Relaxed structures: In(101) on Ta2C(0001) (anti-CdI2 structure)

The metal film is strained to fit the substrate, and the learned potential PET-MAD placed it. DFT then relaxed the substrate's upper half and the film's two nearest planes, with the rest of the film rigid.

The strained film alone (32 In atoms), relaxed in r2SCAN+rVV10:
32
Lattice="-7.757 2.6871 0 -4.6542 -8.0614 0 0 0 29.0909" pbc="T T F"
In -6.208 -1.788 15.168
In -3.019 -1.841 15.204
In -4.691 -4.486 15.297
In -4.463 0.805 15.393
In -7.745 -4.597 15.494
In -9.223 -1.767 15.515
In -7.708 1.075 15.452
In -10.907 -4.397 15.558
In -2.891 -0.709 18.134
In -6.705 -5.441 18.241
In -3.575 -4.031 18.189
In -5.974 -2.137 18.219
In -4.561 -7.518 18.272
In -9.216 -3.599 18.283
In -8.358 -0.198 18.259
In -5.312 1.202 18.295
In -8.742 -5.531 20.921
In -5.639 -4.188 20.921
In -11.069 -3.516 20.921
In -2.536 -2.844 20.921
In -7.966 -2.172 20.921
In -4.863 -0.829 20.921
In -1.76 0.515 20.921
In -7.19 1.187 20.921
In -5.247 -6.131 23.621
In -10.677 -5.459 23.621
In -7.574 -4.116 23.621
In -4.472 -2.772 23.621
In -9.901 -2.101 23.621
In -1.369 -1.429 23.621
In -6.799 -0.757 23.621
In -3.696 0.587 23.621

The substrate's slab alone (18 C and 36 Ta atoms), relaxed in r2SCAN+rVV10:
54
Lattice="-7.757 2.6871 0 -4.6542 -8.0614 0 0 0 29.0909" pbc="T T F"
Ta -6.204 -7.166 5.5
Ta -10.859 -4.479 5.5
Ta -7.756 -4.479 5.5
Ta -4.653 -4.479 5.5
Ta -9.307 -1.792 5.5
Ta -6.204 -1.792 5.5
Ta -3.101 -1.792 5.5
Ta -7.756 0.895 5.5
Ta -4.653 0.895 5.5
C -9.308 -5.375 6.71
C -6.205 -5.375 6.71
C -3.102 -5.375 6.71
C -7.756 -2.688 6.71
C -4.653 -2.687 6.71
C -1.551 -2.688 6.71
C -6.205 0 6.71
C -3.102 0 6.71
C 0.001 0 6.71
Ta -7.757 -6.27 7.956
Ta -4.654 -6.27 7.956
Ta -9.308 -3.583 7.956
Ta -6.206 -3.583 7.956
Ta -3.103 -3.583 7.956
Ta -7.757 -0.896 7.956
Ta -4.654 -0.896 7.956
Ta -1.551 -0.896 7.956
Ta -6.206 1.791 7.956
Ta -6.21 -7.166 10.433
Ta -10.864 -4.479 10.433
Ta -7.761 -4.479 10.433
Ta -4.659 -4.479 10.433
Ta -9.313 -1.792 10.433
Ta -6.21 -1.792 10.433
Ta -3.107 -1.792 10.433
Ta -7.761 0.895 10.433
Ta -4.659 0.895 10.433
C -9.312 -5.374 11.675
C -6.209 -5.374 11.675
C -3.106 -5.374 11.675
C -7.76 -2.687 11.675
C -4.657 -2.687 11.675
C -1.555 -2.687 11.675
C -6.209 0 11.675
C -3.106 0 11.675
C -0.003 0 11.675
Ta -7.758 -6.27 12.887
Ta -4.655 -6.27 12.887
Ta -9.31 -3.582 12.887
Ta -6.207 -3.582 12.887
Ta -3.104 -3.582 12.887
Ta -7.758 -0.895 12.887
Ta -4.655 -0.895 12.887
Ta -1.553 -0.895 12.887
Ta -6.207 1.792 12.887

The strained film alone (32 In atoms), relaxed in r2SCAN+rVV10:
32
Lattice="-7.757 2.6871 0 -4.6542 -8.0614 0 0 0 29.0909" pbc="T T F"
In -4.703 -7.721 15.18
In -7.031 -5.706 15.18
In -3.928 -4.362 15.18
In -9.358 -3.69 15.18
In -6.255 -2.347 15.18
In -3.152 -1.003 15.18
In -8.582 -0.332 15.18
In -5.479 1.012 15.18
In -9.03 -5.742 17.873
In -5.928 -4.399 17.873
In -11.357 -3.727 17.873
In -2.825 -3.055 17.873
In -8.255 -2.383 17.873
In -5.152 -1.04 17.873
In -2.049 0.304 17.873
In -7.479 0.976 17.873
In -5.504 -6.301 20.527
In -10.934 -5.63 20.527
In -7.831 -4.286 20.527
In -4.728 -2.942 20.527
In -10.158 -2.271 20.527
In -1.625 -1.599 20.527
In -7.055 -0.927 20.527
In -3.952 0.416 20.527
In -7.439 -6.23 23.226
In -4.336 -4.886 23.226
In -9.766 -4.214 23.226
In -6.664 -2.871 23.226
In -3.561 -1.527 23.226
In -8.991 -0.855 23.226
In -0.458 -0.184 23.226
In -5.888 0.488 23.226
